Relaxed point defects in SrIn2S4 (Pnma)

Each is one defect in a periodic cell, named by the atoms that it adds and removes. Nearby atoms may have rearranged, and its site needn't be the most stable one. Unless it was free, the lattice is the bulk crystal's, which may come from another functional.

In in place of one S atom (In25S47Sr12, charge +3), loosely relaxed in r2SCAN+rVV10:
84
Lattice="0 -11.6401 0 -11.7128 0 0 0 0 -13.7486" pbc="T T T"
S -4.404 -10.671 -13.402
S -4.411 -6.781 -13.399
S -4.412 -2.924 -13.399
S -1.053 -10.672 -12.687
S -1.057 -6.817 -12.653
S -1.056 -2.885 -12.652
In -6.801 -10.673 -12.433
In -6.804 -6.78 -12.412
In -6.805 -2.928 -12.411
In -10.966 -8.744 -12.285
In -10.973 -4.854 -12.255
In -10.965 -0.959 -12.281
S -9.311 -6.785 -11.555
S -9.308 -2.922 -11.551
S -9.29 -10.67 -11.546
Sr -3.077 -8.73 -11.524
Sr -3.061 -4.852 -11.509
Sr -3.079 -0.973 -11.528
S -6.187 -8.734 -10.787
S -6.208 -4.854 -10.779
S -6.186 -0.973 -10.789
S -0.25 -8.792 -9.776
S -0.288 -4.848 -9.841
S -0.239 -0.911 -9.775
Sr -8.864 -8.645 -9.322
Sr -8.857 -1.053 -9.322
S -3.592 -10.672 -9.172
Sr -8.92 -4.853 -9.168
S -3.416 -2.914 -9.15
S -3.42 -6.785 -9.147
In -1.203 -10.671 -8.35
In -5.12 -8.618 -8.43
In -5.101 -4.85 -8.404
In -5.12 -1.083 -8.429
In -0.935 -6.789 -8.267
In -0.934 -2.91 -8.266
S -7.056 -10.671 -7.872
S -6.923 -6.775 -7.921
S -6.922 -2.93 -7.921
S -10.254 -6.87 -7.23
S -10.252 -2.831 -7.232
In -9.279 -10.668 -6.507
S -1.451 -8.802 -6.526
S -1.417 -4.85 -6.511
S -1.45 -0.896 -6.524
S -4.78 -8.72 -5.919
S -4.786 -4.853 -5.885
S -4.775 -0.988 -5.917
In -10.713 -4.847 -5.596
In -6.595 -6.763 -5.409
In -6.595 -2.945 -5.408
In -6.324 -10.678 -5.329
In -10.979 -8.516 -5.305
In -10.975 -1.181 -5.31
S -8.294 -8.798 -4.707
S -8.284 -0.908 -4.707
Sr -2.791 -10.669 -4.561
Sr -2.825 -6.768 -4.597
S -8.277 -4.852 -4.644
Sr -2.818 -2.936 -4.595
S -11.36 -10.67 -3.92
S -11.427 -6.652 -3.825
S -11.421 -3.042 -3.825
S -5.505 -10.672 -2.962
S -5.56 -6.815 -3.025
S -5.554 -2.89 -3.023
S -2.406 -8.721 -2.255
S -2.402 -0.976 -2.253
Sr -8.658 -10.673 -2.235
Sr -8.691 -6.783 -2.247
S -2.459 -4.853 -2.215
Sr -8.69 -2.919 -2.245
In -0.777 -10.669 -1.456
In -4.901 -8.707 -1.362
In -0.82 -6.784 -1.413
In -4.954 -4.854 -1.405
In -0.818 -2.914 -1.413
In -4.899 -0.998 -1.361
S -10.699 -8.732 -1.061
S -10.7 -0.968 -1.058
S -10.717 -4.848 -1.007
S -7.309 -8.725 -0.396
S -7.331 -4.854 -0.405
S -7.308 -0.981 -0.395

In in place of one S atom (In25S47Sr12, charge +5), relaxed in r2SCAN+rVV10:
84
Lattice="0 -11.6401 0 -11.7128 0 0 0 0 -13.7486" pbc="T T T"
S -4.469 -6.828 -13.291
S -4.469 -2.87 -13.293
S -4.621 -10.669 -13.106
In -7.377 -10.671 -12.991
S -1.071 -10.67 -12.705
S -1.027 -6.76 -12.722
S -1.027 -2.941 -12.723
In -6.882 -6.683 -12.436
In -6.881 -3.015 -12.435
In -10.981 -8.704 -12.288
In -10.936 -4.85 -12.267
In -10.98 -0.998 -12.287
S -9.303 -10.672 -11.453
Sr -2.854 -8.635 -11.498
S -9.297 -6.801 -11.519
Sr -3.041 -4.849 -11.534
S -9.296 -2.902 -11.519
Sr -2.853 -1.064 -11.499
In -5.422 -10.671 -10.758
S -6.212 -4.852 -10.739
S -6.377 -8.536 -10.422
S -6.374 -1.168 -10.422
S -0.314 -8.735 -9.851
S -0.304 -4.851 -9.856
S -0.312 -0.967 -9.852
Sr -9.061 -8.625 -9.105
S -3.355 -6.696 -9.139
Sr -8.928 -4.85 -9.123
S -3.352 -3.005 -9.139
Sr -9.058 -1.076 -9.106
S -3.657 -10.673 -9.045
In -5.147 -4.85 -8.337
In -0.665 -10.67 -8.206
In -4.941 -8.353 -8.249
In -0.88 -6.754 -8.2
In -0.878 -2.946 -8.202
In -4.934 -1.346 -8.248
S -6.951 -6.752 -7.803
S -6.949 -2.945 -7.804
S -9.987 -10.671 -7.207
S -10.243 -6.776 -7.183
S -10.242 -2.925 -7.183
S -1.451 -8.785 -6.577
S -1.452 -0.916 -6.578
S -1.466 -4.85 -6.481
S -4.919 -8.846 -5.848
S -4.787 -4.851 -5.837
S -4.919 -0.857 -5.846
In -10.781 -8.72 -5.485
In -10.815 -4.85 -5.455
In -10.782 -0.98 -5.487
In -6.646 -6.724 -5.315
In -6.644 -2.975 -5.317
In -6.59 -10.671 -5.048
Sr -2.759 -10.67 -4.6
S -8.257 -8.734 -4.635
Sr -2.806 -6.799 -4.603
S -8.312 -4.849 -4.596
Sr -2.802 -2.9 -4.603
S -8.256 -0.965 -4.636
S -11.429 -10.67 -3.931
S -11.436 -6.811 -3.891
S -11.435 -2.888 -3.891
S -5.501 -6.763 -2.999
S -5.499 -2.938 -3.001
S -5.427 -10.669 -2.805
Sr -8.828 -10.67 -2.391
Sr -8.763 -6.764 -2.321
Sr -8.764 -2.935 -2.321
S -2.411 -8.733 -2.197
S -2.428 -4.849 -2.22
S -2.409 -0.963 -2.197
In -0.758 -10.669 -1.471
In -0.762 -6.775 -1.491
In -0.762 -2.925 -1.491
In -4.857 -8.61 -1.389
In -4.885 -4.851 -1.377
In -4.858 -1.092 -1.394
S -10.678 -8.749 -1.033
S -10.677 -4.849 -1.035
S -10.679 -0.949 -1.032
S -7.323 -8.613 -0.508
S -7.305 -4.85 -0.46
S -7.323 -1.089 -0.507

In in place of one S atom (In25S47Sr12, charge -1), loosely relaxed in r2SCAN+rVV10:
84
Lattice="0 -11.6401 0 -11.7128 0 0 0 0 -13.7486" pbc="T T T"
S -4.429 -10.67 -13.353
S -4.423 -6.793 -13.382
S -4.426 -2.902 -13.382
S -1.172 -10.674 -12.772
S -1.031 -6.786 -12.733
S -1.036 -2.922 -12.732
In -6.842 -6.755 -12.401
In -6.841 -2.942 -12.397
In -10.98 -8.682 -12.319
In -10.985 -1.032 -12.318
In -10.908 -4.852 -12.236
In -9.127 -10.682 -12.02
In -6.467 -10.663 -11.927
Sr -2.995 -8.714 -11.475
Sr -3.045 -4.853 -11.469
Sr -2.998 -0.989 -11.475
S -9.234 -6.676 -11.42
S -9.23 -3.031 -11.418
S -6.11 -4.852 -10.768
S -5.991 -8.543 -10.669
S -6.001 -1.151 -10.665
S -0.324 -4.854 -9.859
S -0.345 -8.724 -9.817
S -0.344 -0.982 -9.815
Sr -8.877 -8.676 -9.167
Sr -8.881 -1.03 -9.163
S -3.435 -10.673 -9.106
S -3.401 -6.768 -9.076
Sr -8.864 -4.853 -9.098
S -3.4 -2.936 -9.078
In -5.084 -4.852 -8.354
In -5.031 -8.714 -8.304
In -5.032 -0.993 -8.306
In -0.946 -10.672 -8.242
In -0.933 -6.797 -8.236
In -0.934 -2.91 -8.238
S -6.891 -10.669 -7.939
S -6.891 -6.787 -7.862
S -6.892 -2.918 -7.863
S -10.238 -10.672 -7.303
S -10.245 -6.805 -7.26
S -10.244 -2.903 -7.257
S -1.468 -8.741 -6.469
S -1.449 -4.853 -6.5
S -1.468 -0.966 -6.471
S -4.816 -8.749 -5.806
S -4.795 -4.852 -5.825
S -4.816 -0.954 -5.806
In -10.78 -8.739 -5.517
In -10.773 -4.854 -5.528
In -10.781 -0.967 -5.516
In -6.647 -10.673 -5.402
In -6.62 -6.776 -5.356
In -6.619 -2.929 -5.358
Sr -2.817 -10.673 -4.592
S -8.278 -8.731 -4.642
Sr -2.81 -6.794 -4.62
S -8.279 -4.852 -4.625
Sr -2.811 -2.909 -4.62
S -8.277 -0.974 -4.644
S -11.394 -10.671 -3.94
S -11.4 -6.765 -3.935
S -11.405 -2.94 -3.936
S -5.579 -10.67 -2.969
S -5.539 -6.784 -2.984
S -5.545 -2.914 -2.983
Sr -8.697 -10.671 -2.295
S -2.484 -8.724 -2.264
Sr -8.707 -6.79 -2.273
S -2.429 -4.85 -2.259
Sr -8.706 -2.911 -2.274
S -2.484 -0.978 -2.263
In -0.819 -10.672 -1.503
In -0.78 -6.797 -1.53
In -0.78 -2.907 -1.53
In -5.007 -8.73 -1.351
In -4.919 -4.85 -1.364
In -5.008 -0.967 -1.349
S -10.756 -8.707 -1.212
S -10.759 -0.998 -1.213
S -10.679 -4.851 -1.028
S -7.406 -8.707 -0.351
S -7.325 -4.848 -0.407
S -7.412 -0.99 -0.344

In in place of one S atom (In25S47Sr12, charge -3), loosely relaxed in r2SCAN+rVV10:
84
Lattice="0 -11.6401 0 -11.7128 0 0 0 0 -13.7486" pbc="T T T"
S -4.428 -10.672 -13.375
S -4.401 -6.804 -13.366
S -4.4 -2.901 -13.367
S -1.094 -10.676 -12.733
S -1.094 -6.794 -12.717
S -1.094 -2.913 -12.718
In -6.853 -10.672 -12.418
In -6.826 -6.818 -12.429
In -6.825 -2.893 -12.427
In -11 -8.733 -12.283
In -10.995 -0.975 -12.282
In -11.008 -4.853 -12.239
S -9.377 -10.675 -11.582
S -9.346 -6.759 -11.572
S -9.336 -2.945 -11.568
Sr -3.102 -4.852 -11.47
Sr -3.089 -0.967 -11.45
Sr -3.091 -8.742 -11.445
S -6.31 -8.697 -10.874
S -6.293 -1.009 -10.89
S -6.195 -4.853 -10.784
S -0.272 -8.676 -9.88
S -0.346 -4.854 -9.851
S -0.265 -1.035 -9.878
S -3.133 -10.679 -9.225
Sr -8.988 -8.648 -9.249
Sr -8.985 -1.056 -9.248
S -3.433 -6.752 -9.119
Sr -8.889 -4.857 -9.147
S -3.432 -2.951 -9.115
In -6.836 -10.666 -8.314
In -0.842 -10.677 -8.276
In -5.202 -4.851 -8.328
In -4.933 -8.696 -8.193
In -0.967 -6.791 -8.223
In -0.967 -2.917 -8.221
In -4.938 -1.005 -8.205
S -6.968 -6.717 -7.859
S -6.971 -2.988 -7.859
S -10.189 -10.673 -7.264
S -10.27 -6.768 -7.258
S -10.272 -2.937 -7.259
S -1.391 -8.731 -6.477
S -1.437 -4.854 -6.475
S -1.392 -0.975 -6.475
S -4.794 -4.851 -5.806
S -4.652 -8.537 -5.628
S -4.656 -1.163 -5.634
In -6.622 -10.673 -5.492
In -10.716 -8.717 -5.494
In -10.724 -4.853 -5.49
In -10.718 -0.992 -5.493
In -6.581 -6.804 -5.357
In -6.58 -2.901 -5.361
Sr -2.846 -10.671 -4.626
Sr -2.744 -6.745 -4.555
S -8.259 -4.854 -4.574
Sr -2.748 -2.959 -4.552
S -8.34 -8.603 -4.511
S -8.337 -1.101 -4.513
S -11.388 -10.673 -3.898
S -11.406 -6.768 -3.874
S -11.406 -2.937 -3.874
S -5.507 -10.675 -3.005
S -5.516 -6.742 -2.92
S -5.516 -2.962 -2.924
Sr -8.661 -10.674 -2.348
S -2.414 -8.733 -2.233
Sr -8.691 -6.769 -2.243
S -2.405 -4.854 -2.186
Sr -8.685 -2.939 -2.248
S -2.41 -0.966 -2.23
In -0.768 -10.67 -1.505
In -0.762 -6.797 -1.482
In -0.763 -2.907 -1.483
In -4.947 -8.748 -1.403
In -4.945 -0.961 -1.401
In -4.916 -4.853 -1.316
S -10.685 -8.731 -1.041
S -10.691 -4.852 -1.01
S -10.686 -0.974 -1.042
S -7.357 -8.749 -0.492
S -7.355 -0.962 -0.489
S -7.328 -4.854 -0.366

In in place of one S atom (In25S47Sr12, charge +2, atomic moments summing to 0.6 μB), loosely relaxed in r2SCAN+rVV10:
84
Lattice="0 -11.6401 0 -11.7128 0 0 0 0 -13.7486" pbc="T T T"
S -4.401 -10.67 -13.381
S -4.417 -6.779 -13.39
S -4.417 -2.926 -13.383
S -1.051 -10.67 -12.689
S -1.06 -6.813 -12.654
S -1.06 -2.892 -12.655
In -6.804 -10.672 -12.433
In -6.812 -6.784 -12.414
In -6.813 -2.925 -12.409
In -10.964 -8.74 -12.277
In -10.972 -4.854 -12.251
In -10.966 -0.963 -12.277
S -9.291 -10.673 -11.546
Sr -3.078 -8.727 -11.519
S -9.311 -6.785 -11.54
Sr -3.065 -4.853 -11.501
S -9.31 -2.922 -11.539
Sr -3.077 -0.975 -11.523
S -6.193 -8.731 -10.794
S -6.212 -4.856 -10.782
S -6.189 -0.974 -10.795
S -0.248 -8.788 -9.78
S -0.313 -4.851 -9.848
S -0.227 -0.912 -9.778
Sr -8.858 -8.668 -9.3
Sr -8.846 -1.04 -9.304
S -3.553 -10.673 -9.183
Sr -8.923 -4.851 -9.16
S -3.423 -2.911 -9.151
S -3.428 -6.789 -9.146
In -5.124 -8.649 -8.418
In -5.104 -4.851 -8.398
In -5.12 -1.056 -8.419
In -1.181 -10.671 -8.34
In -0.944 -6.79 -8.261
In -0.939 -2.908 -8.262
S -6.998 -10.673 -7.903
S -6.919 -6.776 -7.922
S -6.915 -2.931 -7.925
S -10.255 -2.856 -7.257
S -10.262 -6.856 -7.25
In -9.321 -10.671 -6.553
S -1.468 -8.799 -6.529
S -1.429 -4.85 -6.508
S -1.472 -0.898 -6.536
S -4.752 -8.708 -5.908
S -4.789 -4.857 -5.879
S -4.746 -1.004 -5.911
In -10.714 -4.847 -5.604
In -6.595 -6.777 -5.41
In -6.588 -2.931 -5.41
In -6.313 -10.68 -5.333
In -10.983 -8.537 -5.304
In -10.975 -1.15 -5.321
S -8.299 -8.813 -4.739
S -8.275 -4.852 -4.653
S -8.268 -0.889 -4.749
Sr -2.826 -6.77 -4.588
Sr -2.816 -2.932 -4.592
Sr -2.783 -10.672 -4.546
S -11.415 -10.664 -3.862
S -11.441 -6.651 -3.832
S -11.427 -3.035 -3.835
S -5.576 -6.808 -3.02
S -5.553 -2.891 -3.018
S -5.488 -10.671 -2.947
Sr -8.663 -10.674 -2.263
Sr -8.694 -6.787 -2.27
Sr -8.687 -2.914 -2.269
S -2.421 -8.703 -2.236
S -2.462 -4.849 -2.209
S -2.41 -0.995 -2.234
In -0.77 -10.666 -1.458
In -4.901 -8.706 -1.36
In -0.814 -6.784 -1.417
In -4.953 -4.85 -1.403
In -0.804 -2.914 -1.418
In -4.895 -0.996 -1.355
S -10.682 -8.71 -1.043
S -10.706 -4.848 -1.004
S -10.68 -0.987 -1.044
S -7.314 -8.727 -0.409
S -7.336 -4.852 -0.41
S -7.309 -0.98 -0.405

In in place of one S atom (In25S47Sr12, charge +4, atomic moments summing to 0.6 μB), loosely relaxed in r2SCAN+rVV10:
84
Lattice="0 -11.6401 0 -11.7128 0 0 0 0 -13.7486" pbc="T T T"
S -4.411 -10.672 -13.403
S -4.416 -6.782 -13.407
S -4.416 -2.922 -13.407
S -1.061 -10.671 -12.671
S -1.055 -6.825 -12.648
S -1.052 -2.879 -12.649
In -6.81 -10.672 -12.435
In -6.809 -6.78 -12.411
In -6.809 -2.927 -12.412
In -10.97 -8.747 -12.289
In -10.972 -4.853 -12.259
In -10.97 -0.953 -12.287
S -9.296 -10.67 -11.554
S -9.316 -6.787 -11.569
S -9.313 -2.92 -11.568
Sr -3.089 -8.728 -11.535
Sr -3.057 -4.852 -11.53
Sr -3.088 -0.976 -11.537
S -6.2 -8.739 -10.778
S -6.207 -4.854 -10.788
S -6.197 -0.968 -10.779
S -0.248 -8.8 -9.765
S -0.274 -4.85 -9.842
S -0.242 -0.903 -9.766
Sr -8.878 -8.638 -9.331
Sr -8.873 -1.062 -9.332
S -3.645 -10.673 -9.175
S -3.409 -6.774 -9.165
Sr -8.915 -4.853 -9.195
S -3.408 -2.93 -9.169
In -5.11 -8.572 -8.456
In -5.108 -1.134 -8.457
In -1.259 -10.671 -8.373
In -5.102 -4.853 -8.423
In -0.934 -6.783 -8.276
In -0.934 -2.916 -8.281
S -6.926 -6.769 -7.922
S -6.925 -2.935 -7.922
S -7.225 -10.671 -7.814
S -10.246 -6.879 -7.238
S -10.248 -2.821 -7.231
S -1.466 -8.802 -6.538
S -1.399 -4.848 -6.514
S -1.468 -0.896 -6.537
In -9.169 -10.673 -6.219
S -4.771 -8.717 -5.952
S -4.764 -0.991 -5.953
S -4.766 -4.854 -5.904
In -10.697 -4.852 -5.601
In -6.577 -6.74 -5.419
In -6.574 -2.969 -5.418
In -6.23 -10.679 -5.315
In -11.017 -8.46 -5.326
In -11.02 -1.232 -5.327
S -8.274 -8.788 -4.668
S -8.26 -0.914 -4.667
Sr -2.766 -10.67 -4.563
Sr -2.818 -6.764 -4.594
S -8.268 -4.85 -4.645
Sr -2.815 -2.939 -4.591
S -11.287 -10.666 -3.985
S -11.423 -6.636 -3.814
S -11.419 -3.061 -3.819
S -5.486 -10.673 -2.953
S -5.563 -6.821 -3.035
S -5.56 -2.88 -3.036
S -2.394 -8.73 -2.263
S -2.393 -0.967 -2.26
Sr -8.64 -10.671 -2.194
Sr -8.697 -6.777 -2.233
S -2.463 -4.853 -2.214
Sr -8.695 -2.923 -2.231
In -0.791 -10.669 -1.429
In -4.897 -8.704 -1.356
In -0.825 -6.786 -1.403
In -4.959 -4.851 -1.412
In -0.825 -2.913 -1.406
In -4.895 -1.002 -1.357
S -10.709 -8.748 -1.077
S -10.712 -0.952 -1.077
S -10.727 -4.849 -1.011
S -7.308 -8.719 -0.39
S -7.329 -4.853 -0.408
S -7.307 -0.985 -0.391

In in place of one S atom (In25S47Sr12, charge -2, atomic moments summing to 0.6 μB), loosely relaxed in r2SCAN+rVV10:
84
Lattice="0 -11.6401 0 -11.7128 0 0 0 0 -13.7486" pbc="T T T"
S -4.428 -10.671 -13.377
S -4.403 -6.802 -13.372
S -4.405 -2.899 -13.367
S -1.087 -10.673 -12.729
S -1.094 -6.797 -12.718
S -1.096 -2.908 -12.716
In -6.841 -10.674 -12.419
In -6.828 -6.805 -12.434
In -6.829 -2.893 -12.428
In -10.996 -8.732 -12.277
In -10.997 -0.973 -12.278
In -11.015 -4.853 -12.247
S -9.356 -10.675 -11.554
S -9.347 -6.761 -11.561
S -9.345 -2.943 -11.559
Sr -3.081 -8.744 -11.462
Sr -3.101 -4.851 -11.493
Sr -3.091 -0.954 -11.454
S -6.295 -8.679 -10.871
S -6.293 -1.012 -10.874
S -6.195 -4.847 -10.784
S -0.278 -8.692 -9.87
S -0.356 -4.853 -9.852
S -0.283 -1.013 -9.87
S -3.22 -10.657 -9.191
Sr -8.957 -8.641 -9.243
Sr -8.899 -4.857 -9.159
Sr -8.963 -1.067 -9.244
S -3.435 -6.756 -9.13
S -3.43 -2.943 -9.124
In -0.861 -10.672 -8.272
In -4.977 -8.606 -8.259
In -5.19 -4.847 -8.343
In -0.946 -6.793 -8.222
In -0.949 -2.915 -8.221
In -4.973 -1.098 -8.229
In -6.742 -10.675 -8.133
S -6.957 -6.717 -7.872
S -6.97 -2.998 -7.86
S -10.133 -10.674 -7.282
S -10.254 -6.772 -7.261
S -10.259 -2.933 -7.261
S -1.376 -8.742 -6.489
S -1.433 -4.856 -6.482
S -1.381 -0.962 -6.491
S -4.791 -4.857 -5.823
S -4.68 -8.558 -5.709
S -4.677 -1.159 -5.673
In -10.704 -8.719 -5.494
In -10.727 -4.853 -5.488
In -10.709 -0.988 -5.493
In -6.676 -10.684 -5.369
In -6.582 -6.798 -5.356
In -6.581 -2.915 -5.35
Sr -2.852 -10.675 -4.645
Sr -2.757 -6.76 -4.574
S -8.258 -4.857 -4.579
Sr -2.753 -2.955 -4.568
S -8.329 -8.612 -4.499
S -8.332 -1.1 -4.497
S -11.382 -10.673 -3.91
S -11.406 -6.774 -3.882
S -11.407 -2.931 -3.882
S -5.501 -10.673 -2.999
S -5.512 -6.756 -2.937
S -5.514 -2.957 -2.931
Sr -8.685 -10.676 -2.311
S -2.416 -8.739 -2.247
Sr -8.697 -6.768 -2.233
S -2.409 -4.853 -2.202
Sr -8.694 -2.94 -2.236
S -2.415 -0.965 -2.244
In -0.776 -10.672 -1.508
In -0.771 -6.797 -1.488
In -0.772 -2.906 -1.485
In -4.938 -8.739 -1.396
In -4.938 -0.969 -1.395
In -4.913 -4.855 -1.331
S -10.692 -8.734 -1.038
S -10.698 -4.852 -1.014
S -10.692 -0.971 -1.038
S -7.35 -8.75 -0.475
S -7.349 -0.962 -0.48
S -7.325 -4.852 -0.372

In in place of one Sr atom (In25S48Sr11, charge +1), relaxed in r2SCAN+rVV10:
84
Lattice="0 -11.6401 0 -11.7128 0 0 0 0 -13.7486" pbc="T T T"
S -4.41 -6.785 -13.373
S -4.411 -2.913 -13.373
S -4.415 -10.67 -13.341
S -1.048 -10.672 -12.747
S -1.048 -6.78 -12.694
S -1.049 -2.922 -12.693
In -6.821 -10.67 -12.399
In -6.804 -6.773 -12.385
In -6.805 -2.929 -12.383
In -10.951 -8.738 -12.315
In -10.957 -4.85 -12.278
In -10.951 -0.962 -12.314
S -9.307 -10.67 -11.497
Sr -3.04 -8.721 -11.514
S -9.303 -6.785 -11.509
Sr -3.066 -4.851 -11.503
S -9.302 -2.919 -11.505
Sr -3.041 -0.979 -11.515
S -6.186 -8.729 -10.764
S -6.184 -0.971 -10.765
S -6.217 -4.852 -10.726
S -0.328 -8.683 -9.904
S -0.328 -1.024 -9.905
S -0.351 -4.851 -9.85
Sr -8.892 -8.714 -9.163
Sr -8.893 -0.985 -9.165
S -3.472 -6.804 -9.117
Sr -8.948 -4.85 -9.131
S -3.467 -2.896 -9.117
S -3.407 -10.67 -8.953
In -0.614 -10.674 -8.431
In -5.202 -8.675 -8.4
In -5.202 -1.022 -8.401
In -0.985 -6.761 -8.252
In -5.108 -4.848 -8.348
In -0.983 -2.943 -8.255
S -6.893 -10.669 -7.88
S -6.933 -6.781 -7.834
S -6.934 -2.915 -7.834
S -10.122 -10.671 -7.247
S -10.32 -6.818 -7.241
S -10.318 -2.88 -7.24
S -1.382 -8.814 -6.514
S -1.513 -4.851 -6.484
S -1.383 -0.883 -6.515
In -3.095 -10.67 -6.307
S -4.746 -8.815 -5.868
S -4.747 -0.886 -5.867
S -4.812 -4.849 -5.827
In -10.846 -4.849 -5.49
In -10.703 -8.745 -5.432
In -10.704 -0.954 -5.437
In -6.631 -10.667 -5.325
In -6.677 -6.692 -5.315
In -6.677 -2.999 -5.315
S -8.22 -8.692 -4.616
Sr -2.792 -6.886 -4.569
S -8.339 -4.848 -4.588
Sr -2.79 -2.813 -4.57
S -8.221 -1.005 -4.619
S -11.207 -10.668 -3.859
S -11.402 -6.799 -3.894
S -11.401 -2.898 -3.896
S -5.521 -6.798 -3.002
S -5.519 -2.901 -3.004
S -5.607 -10.668 -2.948
S -2.425 -4.848 -2.27
Sr -8.632 -10.67 -2.209
S -2.415 -8.721 -2.229
Sr -8.7 -6.794 -2.212
Sr -8.702 -2.903 -2.213
S -2.414 -0.979 -2.226
In -0.834 -10.67 -1.589
In -0.812 -6.811 -1.469
In -0.812 -2.89 -1.468
In -4.886 -8.754 -1.388
In -4.895 -4.851 -1.386
In -4.886 -0.947 -1.388
S -10.681 -8.732 -1.059
S -10.681 -0.965 -1.057
S -10.705 -4.849 -1.044
S -7.297 -8.709 -0.353
S -7.3 -4.849 -0.392
S -7.296 -0.992 -0.353

In in place of one Sr atom (In49S96Sr23, charge -1), relaxed in r2SCAN+rVV10:
168
Lattice="-11.7128 -11.6401 0 11.7128 -11.6401 0 0 -11.6401 13.7486" pbc="T T T"
S -4.402 -18.427 0.39
S -4.404 -14.552 0.386
S 7.31 -14.556 0.391
S -4.402 -10.671 0.385
S 7.304 -10.671 0.394
S -4.403 -6.79 0.386
S -1.046 -22.311 1.013
S -1.056 -14.555 1.022
S -1.059 -10.67 1.014
S -1.055 -6.788 1.022
S -1.042 -18.419 1.053
S -1.042 -2.924 1.054
In 4.904 -18.425 1.364
In -6.809 -14.556 1.364
In 4.907 -14.549 1.36
In -6.808 -10.67 1.361
In 4.904 -10.67 1.364
In 4.907 -6.793 1.36
In 0.747 -20.377 1.489
In 0.75 -16.489 1.496
In -10.966 -12.606 1.49
In 0.746 -12.61 1.492
In 0.747 -8.732 1.492
In 0.751 -4.853 1.496
S 2.407 -18.43 2.247
S -9.305 -14.552 2.248
S 2.408 -14.552 2.244
S 2.41 -10.671 2.24
S 2.408 -6.789 2.245
S 2.412 -22.311 2.251
Sr -3.045 -20.371 2.256
Sr -3.054 -16.486 2.269
Sr 8.66 -16.495 2.269
Sr -3.051 -12.613 2.269
Sr 8.668 -12.61 2.256
Sr -3.051 -8.729 2.27
S -6.2 -16.497 2.974
S 5.512 -16.485 2.974
S -6.202 -12.61 2.97
S 5.515 -12.611 2.983
S -6.202 -8.73 2.97
S 5.516 -8.73 2.983
S -0.339 -24.255 3.897
S -0.339 -20.366 3.897
S -0.339 -16.484 3.897
S -0.332 -12.606 3.873
S -0.332 -8.737 3.873
S -0.338 -4.858 3.898
Sr 2.805 -24.254 4.608
S -3.447 -22.31 4.624
Sr 2.804 -20.368 4.607
S -3.447 -18.43 4.624
S 8.257 -18.432 4.622
Sr -8.909 -16.496 4.607
Sr 2.803 -16.486 4.606
S 8.266 -14.55 4.624
S -3.457 -14.549 4.622
Sr 2.802 -12.611 4.608
S -3.459 -10.671 4.616
Sr 2.803 -8.731 4.608
In -5.105 -20.37 5.378
In 6.591 -20.371 5.372
In -5.107 -16.486 5.378
In 6.606 -16.495 5.378
In -5.122 -12.61 5.371
In 6.607 -12.611 5.377
In -0.956 -26.2 5.515
In -0.951 -22.31 5.506
In -0.956 -18.421 5.516
In -0.939 -14.543 5.508
In -0.967 -10.671 5.511
In -0.937 -6.8 5.509
S 4.791 -22.31 5.845
S -6.9 -18.431 5.84
S 4.787 -18.413 5.822
S -6.926 -14.569 5.821
S 4.813 -14.551 5.839
S 4.808 -10.67 5.844
S 1.447 -26.194 6.486
S 1.448 -22.311 6.486
S -10.236 -18.429 6.494
S 1.447 -18.427 6.485
S 1.476 -14.554 6.493
S 1.452 -10.671 6.473
S -1.451 -12.631 7.205
S -1.451 -8.713 7.208
S -1.449 -24.252 7.262
S -1.449 -20.369 7.263
S -1.455 -16.482 7.267
S 10.259 -16.501 7.267
S -4.797 -24.251 7.898
S -4.797 -20.37 7.898
S 6.877 -20.348 7.881
S -4.802 -16.48 7.898
S 6.911 -16.5 7.898
S -4.837 -12.636 7.879
In 0.948 -28.14 8.239
In 0.958 -24.253 8.24
In 0.959 -20.368 8.24
In 0.947 -16.481 8.239
In 0.933 -12.602 8.235
In 0.933 -8.741 8.237
In -6.605 -22.31 8.366
In 5.147 -22.312 8.377
In -6.599 -18.426 8.363
In 5.101 -18.438 8.351
In 5.113 -14.556 8.362
In -6.613 -14.544 8.35
Sr -2.805 -26.213 9.137
S 3.442 -24.249 9.12
Sr -2.806 -22.309 9.137
S -8.249 -20.362 9.11
S 3.442 -20.374 9.12
Sr -2.805 -18.408 9.137
S -8.262 -16.49 9.119
S 3.451 -16.493 9.118
S 3.464 -12.619 9.109
In -2.82 -10.669 9.117
Sr 8.912 -18.521 9.152
Sr -2.801 -14.458 9.152
S 0.343 -30.076 9.859
S 0.342 -26.194 9.854
S 0.33 -22.31 9.851
S 0.341 -18.427 9.854
S 0.342 -14.545 9.858
S 0.452 -10.672 9.877
S -5.514 -26.193 10.766
S 6.194 -26.191 10.767
S -5.509 -22.31 10.766
S 6.102 -22.312 10.815
S -5.514 -18.429 10.766
S 6.193 -18.431 10.767
S -2.408 -28.132 11.498
Sr 3.058 -26.19 11.476
S -2.407 -24.253 11.497
Sr -8.644 -22.311 11.485
Sr 3.046 -22.311 11.486
S -2.406 -20.367 11.498
Sr -8.664 -18.434 11.477
Sr 3.058 -18.432 11.476
S -2.408 -16.489 11.497
Sr 3.049 -14.548 11.477
S 9.325 -20.344 11.565
S -2.387 -12.639 11.568
In -0.752 -26.199 12.25
In -0.749 -22.31 12.248
In 10.948 -22.311 12.207
In -0.751 -18.421 12.25
In -0.75 -30.072 12.274
In -0.75 -14.55 12.276
In -4.899 -28.137 12.379
In -4.901 -24.254 12.382
In 6.819 -24.247 12.372
In -4.9 -20.368 12.382
In 6.819 -20.377 12.371
In -4.899 -16.485 12.379
S 1.062 -32.008 12.724
S 1.056 -28.131 12.721
S 1.049 -24.256 12.72
S 1.049 -20.365 12.72
S 1.056 -16.49 12.721
S 1.062 -12.614 12.725
S 4.407 -28.133 13.356
S -7.302 -24.255 13.361
S 4.407 -24.258 13.37
S -7.301 -20.366 13.361
S 4.407 -20.363 13.37
S 4.407 -16.488 13.357
